Relaxed structures from a DFT study of an adatom of P on free-standing monolayer 2H-WSe2

They can include metastable forms and reference structures, such as a clean host or a free molecule. Learned potentials proposed many of the starting structures, and made any amorphous part.

A slab (PSe72W36, charge +2, net moment 1 μB), relaxed in r2SCAN+rVV10:
109
Lattice="19.7951 0 0 -9.8975 17.143 0 0 0 19" pbc="T T F"
Se 3.295 1.898 7.216
Se 6.593 1.906 7.183
Se 9.897 1.906 7.168
Se 13.2 1.91 7.191
Se 16.496 1.904 7.225
Se -1.655 4.74 7.226
Se 1.651 4.738 7.218
Se 4.948 4.755 7.184
Se 8.247 4.762 7.164
Se 11.545 4.763 7.166
Se 14.843 4.756 7.191
Se -3.301 7.615 7.177
Se 0 7.599 7.193
Se 3.3 7.614 7.176
Se 6.599 7.618 7.167
Se 9.897 7.62 7.164
Se 13.195 7.619 7.168
Se -4.953 10.479 7.175
Se -1.649 10.472 7.174
Se 1.654 10.474 7.175
Se 4.954 10.478 7.176
Se 8.253 10.48 7.184
Se 11.543 10.48 7.183
Se -6.613 13.344 7.21
Se -3.307 13.337 7.183
Se 0.003 13.335 7.174
Se 3.317 13.343 7.193
Se 6.619 13.344 7.218
Se 9.901 13.34 7.216
Se -4.965 16.197 7.21
Se -1.654 16.192 7.175
Se 1.652 16.194 7.177
Se 4.964 16.205 7.226
Se -0.007 1.871 7.346
Se -8.298 16.219 7.33
Se 8.274 16.213 7.346
W 9.895 0.003 8.839
W 8.251 2.862 8.837
W 11.538 2.865 8.84
W 6.604 5.716 8.837
W 9.895 5.715 8.831
W 13.186 5.718 8.84
W -1.653 8.57 8.845
W 1.654 8.57 8.845
W 4.953 8.569 8.838
W 8.249 8.565 8.837
W 11.544 8.566 8.837
W 14.842 8.571 8.839
W -3.299 11.426 8.842
W 0.002 11.427 8.839
W 3.303 11.426 8.845
W -1.648 14.287 8.842
W 1.649 14.289 8.845
W 3.326 0.02 8.913
W 6.607 0.004 8.854
W 13.178 0.01 8.861
W 16.46 0.052 8.932
W 1.707 2.865 8.919
W 4.959 2.86 8.868
W 14.833 2.864 8.88
W 18.082 2.862 8.932
W -0.001 5.707 8.881
W 3.312 5.721 8.857
W 16.478 5.725 8.861
W 6.599 11.414 8.857
W 9.9 11.418 8.868
W 13.197 11.418 8.854
W 8.269 14.232 8.919
W -4.945 14.283 8.867
W 4.954 14.29 8.881
W 11.542 14.252 8.913
W 19.777 0.01 9.071
Se 6.624 1.911 10.519
Se 9.893 1.909 10.505
Se 13.161 1.917 10.527
Se 4.971 4.778 10.52
Se 8.253 4.766 10.503
Se 11.535 4.769 10.505
Se 14.818 4.786 10.527
Se -3.309 7.638 10.516
Se 0.001 7.635 10.52
Se 3.308 7.632 10.514
Se 6.602 7.616 10.505
Se 9.897 7.612 10.503
Se 13.191 7.621 10.505
Se 8.245 10.448 10.52
Se -4.942 10.467 10.511
Se -1.647 10.478 10.507
Se 1.648 10.477 10.509
Se 4.942 10.461 10.514
Se 11.554 10.45 10.519
Se -6.568 13.295 10.545
Se -3.284 13.324 10.516
Se 0 13.33 10.507
Se 3.286 13.325 10.52
Se -4.9 16.183 10.545
Se -1.639 16.189 10.511
Se 1.628 16.19 10.516
Se 3.359 1.922 10.585
Se 16.433 1.941 10.61
Se -0.001 2.132 10.64
Se -1.685 4.819 10.555
Se 1.682 4.811 10.552
Se 6.571 13.28 10.552
Se 9.912 13.272 10.585
Se -8.113 16.112 10.601
Se 8.05 16.078 10.639
Se 4.881 16.193 10.555
P 19.461 0.192 11.836

A slab (PSe72W36, charge +2, net moment 1 μB), relaxed in r2SCAN+rVV10:
109
Lattice="19.7951 0 0 -9.8975 17.143 0 0 0 19" pbc="T T F"
Se 9.898 1.907 7.335
Se 8.246 4.757 7.327
Se 11.55 4.757 7.327
Se -3.294 7.609 7.338
Se 3.296 7.609 7.338
Se 6.596 7.61 7.324
Se 9.898 7.609 7.316
Se 13.2 7.61 7.324
Se -4.948 10.473 7.325
Se -1.649 10.473 7.331
Se 1.651 10.473 7.331
Se 4.949 10.473 7.325
Se 8.251 10.469 7.328
Se 11.546 10.469 7.328
Se -3.31 13.343 7.341
Se 0.001 13.339 7.331
Se 3.311 13.343 7.341
Se 9.898 13.323 7.344
Se -1.654 16.198 7.338
Se 1.655 16.198 7.338
Se 3.27 1.923 7.417
Se 6.585 1.911 7.357
Se 13.211 1.911 7.357
Se 16.527 1.923 7.417
Se -1.641 4.724 7.417
Se 1.643 4.724 7.417
Se 4.943 4.749 7.358
Se 14.854 4.749 7.358
Se 0.001 7.596 7.36
Se -6.611 13.336 7.36
Se 6.612 13.336 7.36
Se -8.252 16.196 7.449
Se -4.968 16.213 7.382
Se 4.969 16.213 7.382
Se 8.254 16.196 7.449
Se 0.001 1.855 7.56
W 6.613 0.009 9.022
W 9.898 0.003 9.002
W 13.184 0.009 9.022
W 8.252 2.862 9.005
W 11.545 2.862 9.005
W 3.316 5.728 9.03
W 6.606 5.714 9.002
W 9.898 5.712 8.99
W 13.19 5.714 9.002
W 16.48 5.728 9.03
W -1.652 8.575 9.007
W 1.653 8.575 9.007
W 4.953 8.57 8.993
W 8.251 8.56 8.987
W 11.545 8.56 8.987
W 14.844 8.57 8.993
W -3.302 11.428 8.996
W 0.001 11.431 8.994
W 3.303 11.428 8.996
W 6.599 11.407 9.001
W 9.898 11.411 9.009
W 13.198 11.408 9.001
W 8.279 14.235 9.046
W 11.517 14.235 9.046
W -4.95 14.287 9.024
W -1.649 14.29 9.001
W 1.651 14.29 9.001
W 4.951 14.287 9.024
W 3.317 0.042 9.088
W 16.479 0.042 9.088
W 1.669 2.866 9.147
W 4.954 2.863 9.051
W 14.842 2.863 9.051
W 18.127 2.866 9.147
W 0.001 5.718 9.063
W 9.898 17.06 9.15
Se 6.629 1.912 10.693
Se 9.898 1.908 10.67
Se 13.167 1.912 10.693
Se 4.977 4.787 10.695
Se 8.258 4.768 10.667
Se 11.538 4.768 10.667
Se 14.82 4.787 10.695
Se -1.693 4.851 10.742
Se 1.695 4.851 10.742
Se -3.311 7.647 10.678
Se 3.312 7.647 10.678
Se 6.605 7.621 10.66
Se 9.898 7.612 10.656
Se 13.191 7.621 10.66
Se 0.001 7.654 10.69
Se 8.245 10.446 10.665
Se 11.551 10.446 10.665
Se -4.944 10.467 10.664
Se -1.649 10.486 10.664
Se 1.65 10.486 10.664
Se 4.945 10.467 10.664
Se -6.582 13.284 10.685
Se -3.289 13.325 10.671
Se 0.001 13.332 10.664
Se 3.29 13.325 10.671
Se 6.583 13.284 10.685
Se 9.898 13.261 10.728
Se -4.894 16.185 10.706
Se -1.633 16.187 10.676
Se 1.635 16.187 10.676
Se 4.895 16.185 10.706
Se 3.354 1.93 10.776
Se 16.443 1.93 10.776
Se -8.068 16.077 10.781
Se 8.069 16.077 10.781
Se 0.001 2.401 11.102
P 0 0.221 11.684

A slab (PSe72W36, net moment 1 μB), relaxed in r2SCAN+rVV10:
109
Lattice="19.7951 0 0 -9.8975 17.143 0 0 0 19" pbc="T T F"
Se 0.002 1.901 6.819
Se 3.314 1.899 6.768
Se 6.602 1.903 6.787
Se 9.898 1.903 6.788
Se 13.193 1.903 6.785
Se 16.481 1.898 6.765
Se -1.652 4.776 6.769
Se 1.655 4.773 6.773
Se 4.95 4.761 6.788
Se 8.249 4.761 6.786
Se 11.546 4.761 6.785
Se 14.846 4.761 6.785
Se -3.3 7.623 6.785
Se 0.001 7.618 6.791
Se 3.301 7.622 6.786
Se 6.599 7.619 6.787
Se 9.898 7.619 6.787
Se 13.196 7.62 6.785
Se -4.948 10.477 6.789
Se -1.649 10.477 6.789
Se 1.65 10.477 6.79
Se 4.949 10.477 6.79
Se 8.248 10.476 6.788
Se 11.547 10.476 6.787
Se -6.596 13.331 6.787
Se -3.298 13.334 6.79
Se 0.001 13.333 6.792
Se 3.299 13.333 6.79
Se 6.597 13.331 6.788
Se 9.898 13.334 6.791
Se -8.243 16.183 6.78
Se -4.95 16.19 6.793
Se -1.649 16.189 6.789
Se 1.65 16.189 6.789
Se 4.952 16.189 6.794
Se 8.245 16.184 6.781
W 4.948 2.85 8.45
W 1.699 2.872 8.435
W 14.848 2.85 8.447
W 18.097 2.876 8.43
W -3.296 5.717 8.447
W 0 5.704 8.448
W 3.298 5.717 8.45
W 13.195 5.715 8.449
W 3.292 0.007 8.454
W 6.601 0.001 8.454
W 13.196 0.001 8.453
W 16.504 0.008 8.452
W 8.249 2.858 8.452
W 11.547 2.857 8.451
W 6.601 5.714 8.451
W 9.898 5.713 8.451
W -4.95 8.571 8.452
W -1.651 8.572 8.453
W 1.653 8.571 8.454
W 4.95 8.571 8.453
W 8.248 8.571 8.452
W 11.548 8.571 8.452
W -6.599 11.428 8.454
W -3.298 11.429 8.455
W 0 11.427 8.456
W 3.299 11.429 8.456
W 6.6 11.428 8.454
W 9.898 11.427 8.453
W -8.241 14.286 8.453
W -4.95 14.282 8.455
W -1.65 14.286 8.456
W 1.651 14.286 8.456
W 4.95 14.282 8.456
W 8.242 14.287 8.454
W 0.001 17.141 8.454
W 9.9 17.1 8.454
Se -0.003 1.916 10.055
Se 3.301 1.907 10.125
Se 6.599 1.905 10.118
Se 9.898 1.905 10.117
Se 13.198 1.906 10.116
Se 16.497 1.91 10.121
Se -1.655 4.759 10.116
Se 1.655 4.762 10.118
Se 4.95 4.761 10.113
Se 8.249 4.762 10.117
Se 11.548 4.762 10.116
Se 14.847 4.761 10.111
Se -3.301 7.618 10.116
Se 0 7.612 10.113
Se 3.301 7.619 10.118
Se 6.6 7.618 10.118
Se 9.898 7.618 10.116
Se 13.196 7.617 10.117
Se -4.949 10.475 10.118
Se -1.649 10.474 10.121
Se 1.65 10.474 10.121
Se 4.95 10.475 10.119
Se 8.249 10.475 10.119
Se 11.547 10.475 10.118
Se -6.597 13.33 10.121
Se -3.299 13.333 10.121
Se 0.001 13.333 10.12
Se 3.3 13.333 10.122
Se 6.598 13.331 10.121
Se 9.898 13.333 10.116
Se -8.242 16.183 10.127
Se -4.952 16.193 10.116
Se -1.649 16.191 10.12
Se 1.651 16.191 10.12
Se 4.953 16.194 10.115
Se 8.243 16.183 10.127
P 0.002 1.832 12.235

A slab (PSe72W36, net moment 3 μB), relaxed in r2SCAN+rVV10:
109
Lattice="19.7951 0 0 -9.8975 17.143 0 0 0 19" pbc="T T F"
Se 0 1.904 6.327
Se 3.3 1.904 6.325
Se 6.599 1.904 6.325
Se 9.898 1.904 6.325
Se 13.196 1.904 6.324
Se 16.497 1.904 6.326
Se -1.649 4.761 6.327
Se 1.65 4.763 6.325
Se 4.949 4.762 6.325
Se 8.248 4.762 6.325
Se 11.547 4.762 6.325
Se 14.847 4.763 6.324
Se -3.298 7.619 6.327
Se 0 7.619 6.327
Se 3.299 7.619 6.326
Se 6.599 7.619 6.325
Se 9.898 7.619 6.325
Se 13.197 7.619 6.325
Se -4.948 10.476 6.326
Se -1.649 10.476 6.327
Se 1.65 10.476 6.326
Se 4.949 10.476 6.325
Se 8.248 10.476 6.325
Se 11.548 10.476 6.325
Se -6.598 13.334 6.326
Se -3.299 13.333 6.326
Se 0 13.333 6.326
Se 3.3 13.334 6.326
Se 6.598 13.333 6.324
Se 9.899 13.333 6.324
Se -8.249 16.191 6.327
Se -4.949 16.19 6.327
Se -1.649 16.19 6.326
Se 1.65 16.19 6.326
Se 4.95 16.191 6.327
Se 8.248 16.191 6.326
W 0 0 7.993
W 3.299 0 7.992
W 6.599 0 7.991
W 9.898 0 7.991
W 13.198 0 7.991
W 16.496 0 7.993
W -1.649 2.857 7.993
W 1.652 2.858 7.989
W 4.949 2.857 7.99
W 8.248 2.857 7.99
W 11.547 2.857 7.99
W 14.845 2.858 7.988
W -3.299 5.714 7.992
W 0 5.714 7.992
W 3.3 5.715 7.99
W 6.599 5.714 7.99
W 9.898 5.714 7.99
W 13.197 5.715 7.99
W -4.948 8.571 7.991
W -1.649 8.571 7.992
W 1.65 8.571 7.991
W 4.949 8.571 7.99
W 8.248 8.571 7.99
W 11.548 8.571 7.99
W -6.598 11.429 7.991
W -3.299 11.429 7.991
W 0 11.428 7.991
W 3.3 11.429 7.991
W 6.599 11.428 7.99
W 9.898 11.428 7.99
W -8.248 14.286 7.991
W -4.949 14.286 7.991
W -1.649 14.286 7.991
W 1.65 14.286 7.991
W 4.95 14.286 7.991
W 8.248 14.283 7.988
Se 0.003 1.906 9.655
Se 3.3 1.906 9.656
Se 6.599 1.905 9.656
Se 9.898 1.905 9.655
Se 13.197 1.906 9.655
Se 16.493 1.907 9.655
Se -1.649 4.762 9.658
Se 1.651 4.762 9.656
Se 4.949 4.762 9.655
Se 8.248 4.762 9.655
Se 11.547 4.762 9.655
Se 14.845 4.762 9.655
Se -3.299 7.619 9.656
Se 0.001 7.619 9.656
Se 3.3 7.619 9.656
Se 6.599 7.619 9.655
Se 9.898 7.619 9.655
Se 13.197 7.619 9.655
Se -4.949 10.476 9.656
Se -1.649 10.476 9.657
Se 1.65 10.476 9.656
Se 4.949 10.476 9.655
Se 8.248 10.476 9.655
Se 11.547 10.476 9.655
Se -6.598 13.333 9.656
Se -3.299 13.333 9.656
Se 0 13.333 9.656
Se 3.3 13.333 9.656
Se 6.599 13.333 9.655
Se 9.897 13.333 9.655
Se -8.248 16.19 9.658
Se -4.949 16.191 9.656
Se -1.649 16.191 9.656
Se 1.65 16.191 9.656
Se 4.949 16.191 9.658
Se 8.248 16.187 9.655
P 18.137 0.95 12.676

A slab (PSe72W36, charge +1, net moment 2 μB), relaxed in r2SCAN+rVV10:
109
Lattice="19.7951 0 0 -9.8975 17.143 0 0 0 19" pbc="T T F"
Se 0.008 1.914 6.769
Se 3.303 1.906 6.775
Se 6.6 1.906 6.768
Se 9.897 1.906 6.768
Se 13.194 1.907 6.774
Se 16.489 1.914 6.769
Se -1.649 4.758 6.779
Se 1.654 4.764 6.771
Se 4.951 4.762 6.768
Se 8.249 4.762 6.767
Se 11.546 4.762 6.768
Se 14.844 4.764 6.771
Se -3.299 7.618 6.77
Se 0.001 7.618 6.77
Se 3.3 7.619 6.77
Se 6.6 7.617 6.768
Se 9.898 7.617 6.768
Se 13.197 7.619 6.77
Se -4.949 10.476 6.77
Se -1.649 10.476 6.771
Se 1.651 10.476 6.77
Se 4.949 10.472 6.771
Se 8.249 10.473 6.774
Se 11.548 10.472 6.771
Se -6.601 13.335 6.78
Se -3.299 13.334 6.77
Se 0.001 13.334 6.77
Se 3.303 13.335 6.779
Se 6.595 13.323 6.769
Se 9.903 13.323 6.769
Se -8.236 16.192 6.769
Se -4.944 16.192 6.772
Se -1.649 16.191 6.77
Se 1.646 16.192 6.771
Se 4.938 16.192 6.769
Se 8.249 16.191 6.833
W 0.058 0.033 8.444
W 3.307 0 8.442
W 6.601 0.003 8.436
W 9.896 0.003 8.436
W 13.19 0 8.441
W 16.44 0.033 8.443
W 18.146 2.847 8.445
W 1.654 2.864 8.442
W 4.954 2.86 8.437
W 8.249 2.858 8.434
W 11.543 2.86 8.436
W 14.843 2.864 8.441
W 0.005 5.715 8.438
W 3.304 5.715 8.436
W 6.6 5.714 8.434
W 9.897 5.714 8.434
W 13.194 5.715 8.436
W 16.493 5.715 8.438
W -4.948 8.571 8.436
W -1.649 8.57 8.436
W 1.651 8.571 8.436
W 4.951 8.568 8.436
W 8.249 8.566 8.436
W 11.546 8.568 8.436
W -3.299 11.429 8.436
W 0.002 11.429 8.436
W 3.301 11.425 8.438
W 6.595 11.422 8.441
W 9.902 11.422 8.441
W 13.196 11.425 8.439
W 8.249 14.22 8.444
W -4.945 14.289 8.439
W -1.649 14.286 8.436
W 1.647 14.289 8.438
W 4.958 14.291 8.445
W 11.539 14.291 8.446
Se 8.248 16.19 10.008
Se 0.013 1.926 10.119
Se 3.309 1.91 10.105
Se 6.603 1.907 10.103
Se 9.895 1.907 10.102
Se 13.188 1.91 10.104
Se 16.484 1.926 10.118
Se -1.649 4.765 10.102
Se 1.656 4.77 10.105
Se 4.953 4.764 10.102
Se 8.249 4.762 10.101
Se 11.544 4.764 10.102
Se 14.841 4.77 10.105
Se -3.299 7.621 10.103
Se 0.001 7.621 10.103
Se 3.3 7.619 10.102
Se 6.599 7.615 10.102
Se 9.898 7.615 10.102
Se 13.197 7.619 10.102
Se -4.947 10.475 10.103
Se -1.649 10.476 10.101
Se 1.649 10.475 10.103
Se 4.946 10.467 10.105
Se 8.249 10.465 10.104
Se 11.552 10.467 10.105
Se -6.595 13.332 10.102
Se -3.297 13.333 10.103
Se -0.001 13.333 10.103
Se 3.297 13.332 10.102
Se 6.586 13.312 10.118
Se 9.911 13.312 10.118
Se -8.223 16.19 10.119
Se -4.938 16.192 10.105
Se -1.649 16.191 10.102
Se 1.64 16.192 10.105
Se 4.925 16.19 10.118
P 8.248 16.187 12.233

A slab (PSe72W36, charge +1), relaxed in r2SCAN+rVV10:
109
Lattice="19.7951 0 0 -9.8975 17.143 0 0 0 19" pbc="T T F"
Se 3.294 1.917 7.008
Se 6.589 1.913 6.987
Se 9.888 1.906 6.973
Se 13.186 1.902 6.976
Se 16.484 1.911 6.988
Se 1.656 4.738 7.045
Se -1.643 4.76 7.015
Se 4.94 4.766 7.017
Se 8.235 4.77 6.987
Se 11.535 4.769 6.97
Se 14.843 4.772 6.976
Se -3.292 7.62 6.988
Se 0.013 7.6 7.023
Se 3.301 7.613 7.028
Se 6.591 7.623 7.013
Se 9.884 7.627 6.987
Se 13.191 7.627 6.973
Se -4.947 10.476 6.975
Se -1.636 10.467 6.992
Se 1.664 10.468 7.017
Se 4.955 10.478 7.028
Se 8.24 10.482 7.017
Se 11.535 10.48 6.988
Se -6.603 13.332 6.979
Se -3.292 13.329 6.974
Se 0.014 13.326 6.992
Se 3.321 13.332 7.023
Se 6.622 13.34 7.045
Se 9.883 13.332 7.008
Se -8.258 16.196 6.989
Se -4.95 16.195 6.979
Se -1.648 16.189 6.975
Se 1.653 16.184 6.988
Se 4.953 16.185 7.015
Se -0.002 1.904 7.067
Se 8.247 16.192 7.068
W 6.602 0.001 8.643
W 9.895 0.002 8.643
W 8.246 2.86 8.647
W 11.536 2.863 8.636
W 14.823 2.87 8.645
W 9.892 5.717 8.646
W 13.186 5.721 8.636
W -4.952 8.573 8.642
W 11.544 8.572 8.647
W -6.597 11.425 8.643
W -3.296 11.426 8.643
W -4.944 14.283 8.638
W -1.646 14.284 8.643
W 3.301 0.001 8.656
W 13.187 0.005 8.658
W 16.465 0.051 8.685
W 1.684 2.834 8.714
W 4.953 2.854 8.676
W 18.086 2.858 8.685
W -0.001 5.698 8.698
W 3.303 5.712 8.699
W 6.599 5.714 8.673
W 16.486 5.72 8.658
W -1.649 8.567 8.665
W 1.653 8.567 8.689
W 4.951 8.57 8.691
W 8.248 8.571 8.673
W 0.004 11.426 8.665
W 3.305 11.428 8.689
W 6.602 11.426 8.699
W 9.902 11.426 8.677
W 1.653 14.287 8.665
W 4.962 14.295 8.698
W 8.285 14.268 8.715
W 11.547 14.283 8.656
W -9.858 17.12 8.693
Se 6.615 1.896 10.321
Se 9.895 1.907 10.307
Se 13.172 1.92 10.312
Se 16.431 1.942 10.346
Se -1.681 4.775 10.346
Se 4.963 4.756 10.35
Se 8.257 4.758 10.322
Se 11.542 4.765 10.305
Se 14.821 4.776 10.312
Se -3.313 7.626 10.321
Se -0.008 7.619 10.348
Se 6.607 7.614 10.346
Se 9.906 7.613 10.322
Se 13.194 7.62 10.307
Se -4.947 10.476 10.308
Se -1.656 10.479 10.323
Se 1.643 10.48 10.347
Se 11.563 10.466 10.321
Se -6.584 13.327 10.308
Se -3.297 13.332 10.306
Se -0.005 13.337 10.323
Se 3.294 13.34 10.348
Se -8.209 16.168 10.33
Se -4.936 16.181 10.309
Se -1.649 16.189 10.308
Se 1.637 16.199 10.321
Se 4.921 16.212 10.347
Se -0.074 1.917 10.394
Se 3.334 1.881 10.358
Se 1.659 4.759 10.366
Se 3.302 7.621 10.36
Se 4.948 10.472 10.36
Se 8.26 10.466 10.35
Se 6.605 13.327 10.367
Se 9.935 13.315 10.358
Se 8.2 16.249 10.395
P 18.966 0.477 12.03

A slab (PSe72W36, charge +1, net moment 2 μB), relaxed in HSE06:
109
Lattice="19.7233 0 0 -9.8616 17.0809 0 0 0 19" pbc="T T F"
Se 0.007 1.905 6.769
Se 3.289 1.899 6.771
Se 6.575 1.899 6.762
Se 9.861 1.899 6.762
Se 13.147 1.899 6.771
Se 16.429 1.905 6.769
Se -1.643 4.74 6.774
Se 1.647 4.747 6.766
Se 4.932 4.745 6.762
Se 8.218 4.744 6.761
Se 11.504 4.745 6.762
Se 14.79 4.747 6.766
Se -3.287 7.59 6.763
Se 0 7.59 6.763
Se 3.288 7.591 6.763
Se 6.575 7.59 6.762
Se 9.861 7.59 6.762
Se 13.149 7.591 6.763
Se -4.932 10.439 6.763
Se -1.643 10.438 6.763
Se 1.645 10.439 6.763
Se 4.931 10.435 6.766
Se 8.218 10.436 6.77
Se 11.506 10.435 6.766
Se -6.578 13.287 6.774
Se -3.288 13.286 6.764
Se 0.001 13.286 6.764
Se 3.291 13.287 6.774
Se 6.572 13.275 6.769
Se 9.864 13.275 6.769
Se -8.208 16.134 6.769
Se -4.927 16.133 6.766
Se -1.643 16.132 6.763
Se 1.64 16.133 6.766
Se 4.921 16.134 6.769
Se 8.218 16.132 6.836
W 0.055 0.032 8.443
W 3.296 -0.001 8.434
W 6.577 0.002 8.426
W 9.859 0.002 8.426
W 13.141 -0.001 8.434
W 16.381 0.032 8.443
W 4.936 2.849 8.427
W 8.218 2.847 8.424
W 11.501 2.849 8.427
W 18.08 2.839 8.439
W 1.647 2.855 8.434
W 14.789 2.855 8.434
W 0.004 5.695 8.429
W 3.291 5.694 8.426
W 6.575 5.693 8.424
W 9.861 5.693 8.424
W 13.146 5.694 8.426
W 16.432 5.695 8.429
W -4.931 8.54 8.426
W -1.644 8.539 8.425
W 1.644 8.54 8.426
W 4.932 8.537 8.426
W 8.218 8.535 8.427
W 11.504 8.537 8.426
W -3.288 11.387 8.425
W 0.001 11.388 8.425
W 3.288 11.383 8.429
W 6.569 11.38 8.434
W 9.867 11.38 8.434
W 13.148 11.383 8.429
W -4.928 14.237 8.429
W -1.643 14.234 8.426
W 1.641 14.237 8.429
W 4.938 14.238 8.439
W 8.218 14.17 8.443
W 11.498 14.238 8.439
Se 8.218 16.132 10.006
Se 0.013 1.924 10.109
Se 3.298 1.904 10.093
Se 6.578 1.9 10.089
Se 9.858 1.9 10.089
Se 13.138 1.904 10.093
Se 16.423 1.924 10.109
Se 4.935 4.747 10.089
Se 8.218 4.744 10.086
Se 11.502 4.747 10.089
Se -1.643 4.751 10.091
Se 1.65 4.755 10.093
Se 14.786 4.755 10.093
Se -3.287 7.594 10.089
Se 0 7.594 10.089
Se 3.287 7.591 10.088
Se 6.574 7.587 10.089
Se 9.862 7.587 10.089
Se 13.149 7.591 10.088
Se -4.928 10.437 10.089
Se -1.643 10.438 10.087
Se 1.641 10.437 10.089
Se 4.925 10.427 10.093
Se 8.218 10.426 10.093
Se 11.511 10.427 10.093
Se -6.569 13.282 10.091
Se -3.285 13.284 10.089
Se -0.002 13.284 10.089
Se 3.282 13.282 10.091
Se 6.559 13.26 10.109
Se 9.878 13.26 10.109
Se -8.189 16.13 10.109
Se -4.918 16.132 10.093
Se -1.643 16.132 10.088
Se 1.631 16.132 10.093
Se 4.902 16.13 10.109
P 8.219 16.131 12.239

A slab (PSe72W36, net moment 1 μB), relaxed in HSE06:
109
Lattice="19.7233 0 0 -9.8616 17.0809 0 0 0 19" pbc="T T F"
Se 0 1.894 6.814
Se 3.301 1.893 6.765
Se 6.578 1.897 6.781
Se 9.862 1.897 6.783
Se 13.146 1.896 6.782
Se 16.423 1.893 6.766
Se 4.932 4.744 6.782
Se 8.219 4.744 6.781
Se 11.505 4.744 6.781
Se 14.793 4.744 6.783
Se -1.647 4.757 6.769
Se 1.647 4.757 6.769
Se -3.288 7.595 6.781
Se 0 7.591 6.786
Se 3.289 7.595 6.781
Se 6.575 7.592 6.781
Se 9.862 7.591 6.782
Se 13.149 7.592 6.781
Se -4.93 10.439 6.784
Se -1.643 10.439 6.784
Se 1.644 10.439 6.784
Se 4.931 10.439 6.784
Se 8.218 10.438 6.782
Se 11.506 10.438 6.782
Se -6.572 13.283 6.782
Se -3.286 13.285 6.784
Se 0 13.285 6.786
Se 3.287 13.285 6.784
Se 6.573 13.283 6.782
Se 9.862 13.286 6.786
Se -8.214 16.126 6.778
Se -4.933 16.132 6.788
Se -1.643 16.131 6.784
Se 1.644 16.131 6.784
Se 4.933 16.132 6.788
Se 8.215 16.126 6.778
W 3.281 0.008 8.445
W 6.577 0.001 8.445
W 9.862 -0.001 8.445
W 13.147 0.001 8.445
W 16.443 0.007 8.445
W 4.93 2.841 8.441
W 8.219 2.848 8.443
W 11.505 2.847 8.444
W 14.794 2.84 8.442
W 1.688 2.863 8.428
W 18.036 2.863 8.429
W -3.285 5.697 8.441
W 0.001 5.685 8.441
W 3.285 5.697 8.441
W 6.576 5.694 8.442
W 9.862 5.693 8.443
W 13.148 5.694 8.442
W -4.931 8.54 8.444
W -1.645 8.541 8.445
W 1.646 8.541 8.444
W 4.932 8.54 8.443
W 8.218 8.54 8.443
W 11.506 8.54 8.443
W -6.575 11.387 8.445
W -3.286 11.388 8.446
W 0 11.386 8.446
W 3.287 11.388 8.446
W 6.575 11.387 8.444
W 9.862 11.385 8.444
W -8.211 14.235 8.445
W -4.931 14.231 8.446
W -1.644 14.234 8.446
W 1.644 14.234 8.446
W 4.932 14.231 8.446
W 8.212 14.235 8.445
W 9.862 17.042 8.448
Se 0.001 1.909 10.047
Se 3.288 1.902 10.112
Se 6.575 1.899 10.105
Se 9.862 1.898 10.105
Se 13.149 1.899 10.106
Se 16.436 1.901 10.113
Se -1.649 4.745 10.107
Se 1.65 4.745 10.106
Se 4.931 4.744 10.1
Se 8.218 4.745 10.105
Se 11.505 4.745 10.105
Se 14.793 4.744 10.101
Se -3.288 7.592 10.106
Se 0.001 7.587 10.102
Se 3.289 7.592 10.105
Se 6.575 7.59 10.105
Se 9.862 7.591 10.104
Se 13.149 7.59 10.105
Se -4.931 10.437 10.106
Se -1.643 10.437 10.108
Se 1.644 10.437 10.108
Se 4.932 10.437 10.106
Se 8.219 10.437 10.106
Se 11.505 10.437 10.106
Se -6.573 13.282 10.108
Se -3.287 13.285 10.108
Se 0 13.285 10.107
Se 3.287 13.285 10.108
Se 6.573 13.282 10.109
Se 9.862 13.285 10.103
Se -8.211 16.124 10.115
Se -4.933 16.135 10.103
Se -1.644 16.132 10.108
Se 1.644 16.132 10.108
Se 4.934 16.134 10.104
Se 8.212 16.124 10.115
P -0.003 1.817 12.235
